Relaxed structures from a DFT study of Ta(NMe2)5 adsorbed on bare W(110)

They can include metastable forms and reference structures, such as a clean host or a free molecule. Learned potentials proposed many of the starting structures, and made any amorphous part.

A slab (C10H30N5TaW64), relaxed in r2SCAN+rVV10 with the first 32 atoms held:
110
Lattice="10.9511 0 0 -3.6504 10.3248 0 0 0 31" pbc="T T F"
W 0.913 1.291 5
W 3.65 1.291 5
W 6.388 1.291 5
W 9.126 1.291 5
W 0 3.872 5
W 2.738 3.872 5
W 5.476 3.872 5
W 8.213 3.872 5
W -0.913 6.453 5
W 1.825 6.453 5
W 4.563 6.453 5
W 7.301 6.453 5
W -1.825 9.034 5
W 0.913 9.034 5
W 3.65 9.034 5
W 6.388 9.034 5
W 0 0 7.235
W 2.738 0 7.235
W 5.476 0 7.235
W 8.213 0 7.235
W -0.913 2.581 7.235
W 1.825 2.581 7.235
W 4.563 2.581 7.235
W 7.301 2.581 7.235
W -1.825 5.162 7.235
W 0.913 5.162 7.235
W 3.65 5.162 7.235
W 6.388 5.162 7.235
W -2.738 7.744 7.235
W 0 7.744 7.235
W 2.738 7.744 7.235
W 5.476 7.744 7.235
W 0.898 1.296 9.491
W 3.624 1.306 9.492
W 6.379 1.297 9.467
W 9.144 1.282 9.494
W 0.025 3.857 9.491
W 2.739 3.869 9.478
W 5.49 3.864 9.472
W 8.241 3.853 9.486
W 7.309 6.447 9.467
W -0.916 6.455 9.475
W 1.821 6.463 9.461
W 4.564 6.452 9.464
W 0.897 9.042 9.462
W 3.642 9.036 9.458
W 6.389 9.032 9.471
W -1.848 9.05 9.496
W 4.606 2.592 11.644
W -1.814 5.189 11.621
W 0.917 5.213 11.61
W 3.675 5.196 11.577
W 6.407 5.172 11.616
W 5.456 7.712 11.58
W 8.222 7.714 11.641
W 0.005 7.756 11.616
W 2.712 7.762 11.617
W 1.813 10.315 11.592
W 4.521 10.281 11.583
W 2.694 0.039 11.691
W 7.295 2.586 11.651
W -0.87 2.576 11.833
W 1.838 2.618 11.807
W 7.243 10.296 11.79
H 3.656 0.099 13.52
H 7.754 1.588 13.631
H 4.385 3.358 13.709
H 7.529 3.377 13.776
N 9.546 2.755 13.945
H 1.2 4.87 13.857
N 2.295 3.026 13.986
H 2.962 5.046 13.991
H 6.974 7.762 14.003
H -2.346 8.496 14.022
N 6.984 9.873 14.04
C 8.124 2.497 14.146
H 9.142 4.843 14.102
H 5.076 8.935 14.072
H -0.496 8.841 14.248
Ta 0.743 1.433 14.251
C 2.099 4.435 14.32
H 8.702 0.356 14.358
H 3.94 1.72 14.353
C 3.682 2.765 14.367
C 7.586 8.59 14.406
C 5.614 9.776 14.545
C -0.341 9.915 14.464
C -1.239 4.045 14.628
H -0.209 4.351 14.697
N 2.208 0.242 15.095
H 0.585 9.959 15.068
H 7.821 2.398 15.198
H 3.91 3.161 15.368
H 1.997 4.593 15.405
H 7.619 8.451 15.494
H 9.304 4.001 15.644
H 5.617 9.598 15.631
H 9.289 1.545 16.248
N 0.373 2.07 16.164
H -1.385 8.965 16.472
C -1.499 10.057 16.462
H 2.356 2.608 16.615
C 10.093 1.88 16.897
H -2.442 10.302 16.944
H 2.974 0.139 17.067
C 1.369 2.599 17.072
H 9.771 2.799 17.41
H 1.113 3.625 17.38
H 10.222 1.116 17.683
H 1.433 2.003 17.995

A slab (C10H30N5TaW64), relaxed in r2SCAN+rVV10 with the first 32 atoms held:
110
Lattice="10.9511 0 0 -3.6504 10.3248 0 0 0 31" pbc="T T F"
W 0.913 1.291 5
W 3.65 1.291 5
W 6.388 1.291 5
W 9.126 1.291 5
W 0 3.872 5
W 2.738 3.872 5
W 5.476 3.872 5
W 8.213 3.872 5
W -0.913 6.453 5
W 1.825 6.453 5
W 4.563 6.453 5
W 7.301 6.453 5
W -1.825 9.034 5
W 0.913 9.034 5
W 3.65 9.034 5
W 6.388 9.034 5
W 0 0 7.235
W 2.738 0 7.235
W 5.476 0 7.235
W 8.213 0 7.235
W -0.913 2.581 7.235
W 1.825 2.581 7.235
W 4.563 2.581 7.235
W 7.301 2.581 7.235
W -1.825 5.162 7.235
W 0.913 5.162 7.235
W 3.65 5.162 7.235
W 6.388 5.162 7.235
W -2.738 7.744 7.235
W 0 7.744 7.235
W 2.738 7.744 7.235
W 5.476 7.744 7.235
W 0.938 1.274 9.488
W 3.675 1.288 9.514
W 6.373 1.301 9.505
W 9.13 1.29 9.471
W 0.001 3.866 9.463
W 2.751 3.861 9.475
W 5.477 3.867 9.469
W 8.213 3.87 9.47
W -0.914 6.443 9.464
W 1.819 6.457 9.463
W 4.558 6.457 9.461
W 7.3 6.454 9.469
W -1.818 9.038 9.475
W 3.637 9.047 9.48
W 6.386 9.039 9.473
W 0.894 9.054 9.491
W 1.797 2.579 11.617
W 7.291 2.614 11.631
W 10.035 2.587 11.615
W 9.127 5.14 11.624
W 0.897 5.165 11.619
W 3.651 5.195 11.588
W 6.387 5.169 11.607
W 0.005 7.706 11.611
W 2.742 7.709 11.603
W 5.471 7.732 11.624
W 8.187 7.735 11.601
W 4.598 10.32 11.647
W 7.302 10.311 11.632
W 4.562 2.587 11.813
W -0.899 10.305 11.824
W 1.826 10.306 11.8
H 7.78 0.863 13.652
H 1.888 2.294 13.736
H -0.112 7.93 13.674
H -1.923 8.01 13.841
H 4.456 9.392 13.767
H 2.062 4.08 13.933
N 3.892 3.02 13.977
H 6.964 3.1 14.012
N -0.959 9.896 14.038
N 2.429 9.938 13.957
H 3.92 5.124 14.138
C 3.842 10.24 14.15
C -0.963 8.445 14.178
H -3.081 9.91 14.15
C 2.453 3.102 14.254
H 5.501 4.366 14.323
H 2.838 7.875 14.266
Ta 4.56 1.054 14.505
C 4.452 4.252 14.559
C 2.244 8.69 14.72
C -2.212 10.273 14.733
H 1.215 8.366 14.754
H 1.332 1.014 14.876
H 8.13 2.357 15.123
C 7.133 2.814 15.059
H 7.772 0.037 15.201
H -0.864 8.104 15.222
H 2.214 2.97 15.316
N 6.09 1.936 15.559
H 7.18 3.748 15.641
H 4.315 4.287 15.648
H -2.273 9.792 15.714
H 2.605 8.825 15.75
N 3.736 0.864 16.38
H -0.025 9.086 16.496
C 6.472 1.603 16.925
H 3.896 2.909 16.869
H 7.515 1.255 16.96
C -0.184 9.969 17.108
H 5.843 0.826 17.347
C 3.521 1.977 17.284
H 2.447 2.099 17.5
H -1.207 9.934 17.511
H 6.426 2.489 17.575
H 0.492 9.887 17.975
H 4.02 1.818 18.251

A slab (C10H30N5TaW64), relaxed in r2SCAN+rVV10 with the first 32 atoms held:
110
Lattice="10.9511 0 0 -3.6504 10.3248 0 0 0 31" pbc="T T F"
W 0.913 1.291 5
W 3.65 1.291 5
W 6.388 1.291 5
W 9.126 1.291 5
W 0 3.872 5
W 2.738 3.872 5
W 5.476 3.872 5
W 8.213 3.872 5
W -0.913 6.453 5
W 1.825 6.453 5
W 4.563 6.453 5
W 7.301 6.453 5
W -1.825 9.034 5
W 0.913 9.034 5
W 3.65 9.034 5
W 6.388 9.034 5
W 0 0 7.235
W 2.738 0 7.235
W 5.476 0 7.235
W 8.213 0 7.235
W -0.913 2.581 7.235
W 1.825 2.581 7.235
W 4.563 2.581 7.235
W 7.301 2.581 7.235
W -1.825 5.162 7.235
W 0.913 5.162 7.235
W 3.65 5.162 7.235
W 6.388 5.162 7.235
W -2.738 7.744 7.235
W 0 7.744 7.235
W 2.738 7.744 7.235
W 5.476 7.744 7.235
W 6.383 1.304 9.446
W 0.895 1.306 9.49
W 3.642 1.305 9.489
W 9.13 1.284 9.469
W -0.007 3.874 9.485
W 2.727 3.877 9.478
W 5.477 3.876 9.473
W 8.23 3.857 9.475
W -0.908 6.442 9.456
W 7.327 6.436 9.488
W 1.833 6.477 9.455
W 4.572 6.452 9.468
W -1.824 9.037 9.482
W 0.907 9.04 9.491
W 3.644 9.048 9.477
W 6.393 9.021 9.461
W 2.671 0.085 11.613
W 7.245 2.543 11.601
W 4.571 2.561 11.633
W 3.65 5.151 11.628
W 6.399 5.157 11.619
W 2.812 7.684 11.615
W 5.49 7.733 11.628
W -2.716 7.772 11.619
W 4.512 10.29 11.58
W 9.97 2.559 11.722
W 0.913 5.216 11.651
W 0.031 7.804 11.69
W 1.813 10.305 11.714
W 7.297 10.285 11.661
W 1.798 2.64 11.796
W -1.782 5.177 11.812
N 0.979 9.028 13.357
H 9.926 0.034 13.602
H -0.784 10.239 13.73
H 0.671 0.722 13.769
H 3.379 4.633 13.759
H 2.707 7.748 13.768
N 10.032 2.126 13.944
H 4.161 2.981 13.889
Ta 0.083 4.053 13.928
N -1.906 5.405 13.99
C 10.586 0.791 14.126
H 7.194 4.33 14.06
N 2.024 3.029 14.155
H -0.53 6.992 14.233
H -2.242 7.501 14.156
C 0.077 9.766 14.249
C 3.342 3.644 14.26
H 7.072 6.063 14.348
C 1.951 8.392 14.265
H 8.122 1.323 14.377
C 7.696 5.178 14.54
C -1.543 6.722 14.528
C 8.793 2.118 14.738
H 8.265 3.054 14.656
H 4.263 0.247 14.765
H 2.52 9.15 14.818
H 1.431 7.729 14.965
H -0.379 9.097 14.993
H 10.566 0.447 15.169
H 2.344 1.181 15.226
H 3.62 3.859 15.303
C 1.899 2.168 15.356
H 2.402 5.721 15.485
H 0.86 2.037 15.648
H 7.711 5.016 15.629
H -1.609 6.734 15.625
H 9.022 1.927 15.797
N 0.484 4.905 15.752
H 2.396 2.649 16.204
C 1.695 5.485 16.279
H -1.417 4.329 16.45
C -0.475 4.734 16.822
H 1.476 6.422 16.818
H 2.195 4.823 17.008
H -0.693 5.682 17.342
H -0.095 4.035 17.587

A slab (C10H30N5TaW64), relaxed in rev-vdW-DF2 with the first 32 atoms held:
110
Lattice="10.9873 0 0 -3.6624 10.3589 0 0 0 31.1023" pbc="T T F"
W 0.916 1.295 5.016
W 3.662 1.295 5.016
W 6.409 1.295 5.016
W 9.156 1.295 5.016
W 0 3.885 5.016
W 2.747 3.885 5.016
W 5.494 3.885 5.016
W 8.24 3.885 5.016
W -0.916 6.474 5.016
W 1.831 6.474 5.016
W 4.578 6.474 5.016
W 7.325 6.474 5.016
W -1.831 9.064 5.016
W 0.916 9.064 5.016
W 3.662 9.064 5.016
W 6.409 9.064 5.016
W 0 0 7.259
W 2.747 0 7.259
W 5.494 0 7.259
W 8.24 0 7.259
W -0.916 2.59 7.259
W 1.831 2.59 7.259
W 4.578 2.59 7.259
W 7.325 2.59 7.259
W -1.831 5.179 7.259
W 0.916 5.179 7.259
W 3.662 5.179 7.259
W 6.409 5.179 7.259
W -2.747 7.77 7.259
W 0 7.77 7.259
W 2.747 7.77 7.259
W 5.494 7.77 7.259
W 0.897 1.307 9.516
W 3.636 1.31 9.519
W 6.4 1.297 9.487
W 9.179 1.287 9.522
W 0.024 3.867 9.524
W 2.746 3.882 9.504
W 5.507 3.879 9.496
W 8.27 3.866 9.514
W -0.922 6.479 9.503
W 1.825 6.483 9.491
W 4.577 6.473 9.492
W 7.332 6.468 9.499
W -1.853 9.081 9.524
W 0.904 9.07 9.492
W 3.655 9.064 9.488
W 6.414 9.062 9.501
W 0.918 5.231 11.642
W 3.688 5.208 11.611
W 5.471 7.738 11.622
W 1.814 10.346 11.634
W 4.539 10.313 11.613
W 2.714 0.039 11.69
W 4.61 2.593 11.657
W 7.314 2.593 11.659
W -1.821 5.196 11.656
W 6.418 5.184 11.656
W 8.247 7.739 11.686
W 0.007 7.795 11.654
W 2.727 7.785 11.66
W 7.273 10.342 11.844
W -0.866 2.561 11.885
W 1.836 2.631 11.861
H 7.466 3.128 13.707
H 3.64 0.089 13.832
H 7.891 1.35 13.837
H 7.431 7.765 13.789
H 4.106 1.931 13.948
H 1.077 4.814 13.916
N 9.551 2.731 14.008
N 2.273 3.035 14.043
H -2.01 8.71 14.047
H 8.932 4.779 14.057
H 2.82 5.095 14.142
N 7.18 9.862 14.059
C 8.153 2.351 14.205
H 4.285 3.693 14.227
H 5.37 8.743 14.238
C 7.925 8.631 14.334
Ta 0.724 1.494 14.399
C 1.981 4.426 14.427
H 8.852 0.125 14.518
C 3.668 2.805 14.464
C -1.392 4.071 14.625
H -0.393 4.492 14.663
C 5.862 9.64 14.675
H -0.246 9.057 14.917
C -0.242 10.168 14.885
H 7.812 2.428 15.258
N 2.192 0.386 15.379
H 7.863 8.329 15.397
H 4.308 0.132 15.476
H 3.76 2.606 15.549
H 1.812 4.545 15.514
H 9.19 4.051 15.653
H 5.971 9.473 15.766
H 9.222 1.555 16.329
N 0.264 2.163 16.289
H -1.543 9.102 16.722
C -1.659 10.204 16.725
H 2.238 2.72 16.822
C 9.99 1.978 16.983
H 1.014 0.078 17.132
C 1.224 2.71 17.235
H 2.775 0.232 17.422
H 9.606 2.921 17.423
H 0.947 3.748 17.512
H 10.122 1.272 17.831
H 1.245 2.129 18.178

A slab (C10H30N5TaW64), relaxed in vdW-DF2 with the first 32 atoms held:
110
Lattice="11.2424 0 0 -3.7475 10.5994 0 0 0 31.8246" pbc="T T F"
W 0.937 1.325 5.133
W 3.747 1.325 5.133
W 6.558 1.325 5.133
W 9.369 1.325 5.133
W 0 3.975 5.133
W 2.811 3.975 5.133
W 5.622 3.975 5.133
W 8.431 3.975 5.133
W -0.937 6.625 5.133
W 1.873 6.625 5.133
W 4.684 6.625 5.133
W 7.495 6.625 5.133
W -1.874 9.274 5.133
W 0.937 9.274 5.133
W 3.747 9.274 5.133
W 6.558 9.274 5.133
W 0 0 7.427
W 2.811 0 7.427
W 5.622 0 7.427
W 8.431 0 7.427
W -0.937 2.65 7.427
W 1.873 2.65 7.427
W 4.684 2.65 7.427
W 7.495 2.65 7.427
W -1.874 5.299 7.427
W 0.937 5.299 7.427
W 3.747 5.299 7.427
W 6.558 5.299 7.427
W -2.811 7.95 7.427
W 0 7.95 7.427
W 2.811 7.95 7.427
W 5.622 7.95 7.427
W 3.721 1.337 9.747
W 6.566 1.321 9.704
W 9.398 1.307 9.731
W 2.802 3.975 9.719
W 5.62 3.976 9.713
W 8.443 3.978 9.721
W -0.936 6.62 9.712
W 1.873 6.626 9.715
W 4.683 6.625 9.719
W 7.526 6.603 9.741
W 0.915 9.293 9.732
W 3.749 9.272 9.719
W 6.563 9.273 9.724
W 0.963 1.305 9.763
W -0.01 3.982 9.754
W -1.896 9.299 9.753
W 5.652 -0.001 11.903
W 7.495 2.619 11.881
W 10.308 2.63 11.899
W 4.714 2.67 11.887
W 0.923 5.345 11.903
W 3.748 5.325 11.915
W 6.531 5.286 11.911
W -0.004 7.93 11.898
W 2.814 7.949 11.938
W 5.614 7.937 11.923
W 8.435 7.923 11.899
W 4.671 10.571 11.908
W 1.916 2.697 12.134
W 2.808 0.034 12.199
W 7.501 10.57 12.15
W 9.323 5.245 12.264
N 9.032 5.07 14.312
H 7.66 3.433 14.397
N 10.877 0.024 14.526
N 1.894 3.085 14.502
N -0.414 10.403 14.49
H 8.769 0.366 14.627
Ta 1.535 0.998 14.632
H 4.824 1.34 14.612
H 0.951 4.983 14.605
H 0.3 8.408 14.579
H 1.706 10.291 14.629
H 9.74 1.832 14.725
H 4.032 3.051 14.73
H -1.457 8.575 14.703
H -0.161 3.626 14.767
H 7.836 8.62 14.818
H 3.295 4.633 14.921
H -0.781 6.518 14.885
C 4.64 0.341 14.987
C 9.697 0.791 15.037
C 0.83 3.979 15.036
C 8.073 4.211 15.039
H 6.099 8.814 14.991
C -0.517 9.012 15.005
C 3.168 3.565 15.135
C 7.067 9.283 15.201
C -1.608 5.969 15.316
H 7.23 4.805 15.427
H -2.354 6.677 15.708
H 8.561 3.729 15.902
H 4.689 0.356 16.081
H 9.638 0.734 16.13
H 0.911 4.076 16.125
H -0.429 8.957 16.096
H 3.131 3.418 16.223
H -1.236 5.394 16.178
H 7.19 9.395 16.287
N 1.654 0.933 16.745
H -0.094 2.178 16.802
H -0.398 10.386 17.346
C 0.601 1.68 17.474
C 2.525 0.341 17.774
H 0.014 1.009 18.12
H 1.043 2.452 18.123
H 2.95 1.121 18.425
H -1.788 10.254 18.424

A slab (C10H30N5TaW64), relaxed in rev-vdW-DF2 with the first 32 atoms held:
110
Lattice="10.9873 0 0 -3.6624 10.3589 0 0 0 31.1023" pbc="T T F"
W 0.916 1.295 5.016
W 3.662 1.295 5.016
W 6.409 1.295 5.016
W 9.156 1.295 5.016
W 0 3.885 5.016
W 2.747 3.885 5.016
W 5.494 3.885 5.016
W 8.24 3.885 5.016
W -0.916 6.474 5.016
W 1.831 6.474 5.016
W 4.578 6.474 5.016
W 7.325 6.474 5.016
W -1.831 9.064 5.016
W 0.916 9.064 5.016
W 3.662 9.064 5.016
W 6.409 9.064 5.016
W 0 0 7.259
W 2.747 0 7.259
W 5.494 0 7.259
W 8.24 0 7.259
W -0.916 2.59 7.259
W 1.831 2.59 7.259
W 4.578 2.59 7.259
W 7.325 2.59 7.259
W -1.831 5.179 7.259
W 0.916 5.179 7.259
W 3.662 5.179 7.259
W 6.409 5.179 7.259
W -2.747 7.77 7.259
W 0 7.77 7.259
W 2.747 7.77 7.259
W 5.494 7.77 7.259
W 0.897 1.312 9.52
W 3.651 1.309 9.518
W 6.406 1.307 9.468
W 9.158 1.289 9.496
W -0.004 3.884 9.524
W 2.732 3.889 9.509
W 5.495 3.889 9.496
W 8.261 3.869 9.51
W -0.913 6.463 9.486
W 1.834 6.498 9.483
W 4.585 6.471 9.496
W 7.352 6.457 9.515
W -1.824 9.064 9.508
W 0.909 9.071 9.517
W 3.657 9.078 9.504
W 6.415 9.051 9.488
W 7.258 2.548 11.632
W 4.581 2.563 11.646
W 6.413 5.171 11.649
W 2.831 7.705 11.633
W -2.719 7.802 11.646
W 4.538 10.32 11.614
W 2.672 0.097 11.654
W 0.897 5.229 11.692
W 3.669 5.16 11.659
W 0.039 7.841 11.727
W 5.517 7.763 11.661
W 1.813 10.339 11.746
W 7.329 10.325 11.669
W 10 2.55 11.773
W 1.814 2.688 11.904
W -1.791 5.199 11.855
N 1.044 9.034 13.408
H 0.397 0.571 13.806
H 2.819 7.776 13.77
H -0.713 10.239 13.814
H 3.026 5.01 13.893
N 9.927 2.133 14.007
Ta 0 4.02 13.987
N 9.05 5.451 14.026
H 9.675 0.034 14.099
N 2.039 3.112 14.136
H 7.119 4.499 14.075
H 7.95 1.391 14.235
H 4.122 3.585 14.177
H -0.443 6.938 14.283
H -2.123 7.566 14.256
C 2.051 8.408 14.289
C 0.145 9.746 14.33
C 10.437 0.8 14.351
C 3.146 4.043 14.438
H 7.123 6.234 14.439
H 8.121 3.131 14.547
C 7.691 5.295 14.588
C -1.473 6.726 14.6
C 8.61 2.169 14.676
H 2.627 9.179 14.835
H 4.356 0.181 14.867
H 1.675 1.162 14.958
H 1.558 7.733 15.009
H -0.305 9.054 15.069
C 2.186 2.09 15.198
H 3.253 1.856 15.345
H 10.655 0.698 15.434
H 3.182 4.29 15.513
H 7.707 5.078 15.675
H -1.516 6.704 15.706
H 8.714 1.954 15.758
N 0.273 4.721 15.926
H 2.028 5.902 15.861
H 1.789 2.482 16.154
H 9.403 3.84 16.459
C 1.272 5.548 16.568
C -0.759 4.41 16.902
H 0.799 6.445 17.026
H 1.794 5.016 17.394
H -1.188 5.325 17.366
H -0.346 3.799 17.733

A slab (C10H30N5TaW64), relaxed in vdW-DF2 with the first 32 atoms held:
110
Lattice="11.2424 0 0 -3.7475 10.5994 0 0 0 31.8246" pbc="T T F"
W 0.937 1.325 5.133
W 3.747 1.325 5.133
W 6.558 1.325 5.133
W 9.369 1.325 5.133
W 0 3.975 5.133
W 2.811 3.975 5.133
W 5.622 3.975 5.133
W 8.431 3.975 5.133
W -0.937 6.625 5.133
W 1.873 6.625 5.133
W 4.684 6.625 5.133
W 7.495 6.625 5.133
W -1.874 9.274 5.133
W 0.937 9.274 5.133
W 3.747 9.274 5.133
W 6.558 9.274 5.133
W 0 0 7.427
W 2.811 0 7.427
W 5.622 0 7.427
W 8.431 0 7.427
W -0.937 2.65 7.427
W 1.873 2.65 7.427
W 4.684 2.65 7.427
W 7.495 2.65 7.427
W -1.874 5.299 7.427
W 0.937 5.299 7.427
W 3.747 5.299 7.427
W 6.558 5.299 7.427
W -2.811 7.95 7.427
W 0 7.95 7.427
W 2.811 7.95 7.427
W 5.622 7.95 7.427
W 0.912 1.35 9.728
W 3.756 1.325 9.725
W 6.563 1.335 9.696
W 9.367 1.323 9.723
W 2.792 3.987 9.725
W 5.62 3.976 9.715
W 8.46 3.961 9.745
W -0.923 6.608 9.735
W 1.869 6.638 9.72
W 4.69 6.623 9.712
W 7.524 6.602 9.74
W -1.864 9.27 9.723
W 3.739 9.289 9.732
W 6.56 9.268 9.71
W -0.03 3.993 9.756
W 0.935 9.278 9.755
W 2.715 0.097 11.89
W 4.683 2.613 11.916
W 7.459 2.606 11.902
W 1.857 2.712 11.944
W 3.745 5.272 11.929
W 6.538 5.284 11.906
W 2.9 7.867 11.904
W 5.64 7.944 11.932
W -2.788 7.984 11.907
W 4.649 10.572 11.915
W 7.47 10.566 11.908
W 0.055 8.029 12.029
W 10.274 2.624 12.12
W 0.904 5.34 12.083
W 1.852 10.582 12.058
W -1.844 5.302 12.17
N 0.984 9.401 13.828
H 2.728 8.163 14.225
H -0.793 10.597 14.188
H 3.305 4.909 14.292
N 9.103 5.593 14.379
H 10.914 0.255 14.526
N -0.813 2.339 14.477
H -2.621 7.688 14.455
H 1.079 1.344 14.644
H 7.405 4.281 14.563
Ta 0.025 4.358 14.631
H 7.016 5.999 14.607
H -0.89 7.31 14.654
C 0.033 10.119 14.734
H 8.353 2.781 14.806
C 1.977 8.767 14.753
C 0.049 1.202 14.946
H 3.948 3.367 14.917
C 7.753 5.243 14.924
C -1.895 6.974 14.895
H 8.773 1.082 14.953
C 3.274 4.21 15.131
C 9.113 2.101 15.163
H 4.294 0.317 15.288
H 2.528 9.534 15.316
N 1.894 3.779 15.389
H 1.47 8.1 15.456
H -0.425 9.425 15.451
H -0.002 1.107 16.038
H 3.681 4.745 16.006
H 7.745 5.235 16.02
H -2.031 7.025 15.98
H 9.221 2.212 16.251
N -0.136 5.249 16.534
H 1.774 6.169 16.541
H 2.478 2.122 16.596
C 1.914 3.062 16.691
H 0.91 2.822 17.035
H 9.259 4.354 17.073
C 0.898 6.066 17.18
H 0.52 7.079 17.4
H 2.405 3.661 17.469
C -1.226 5.016 17.487
H -1.724 5.946 17.812
H 1.216 5.634 18.142
H -0.833 4.537 18.399
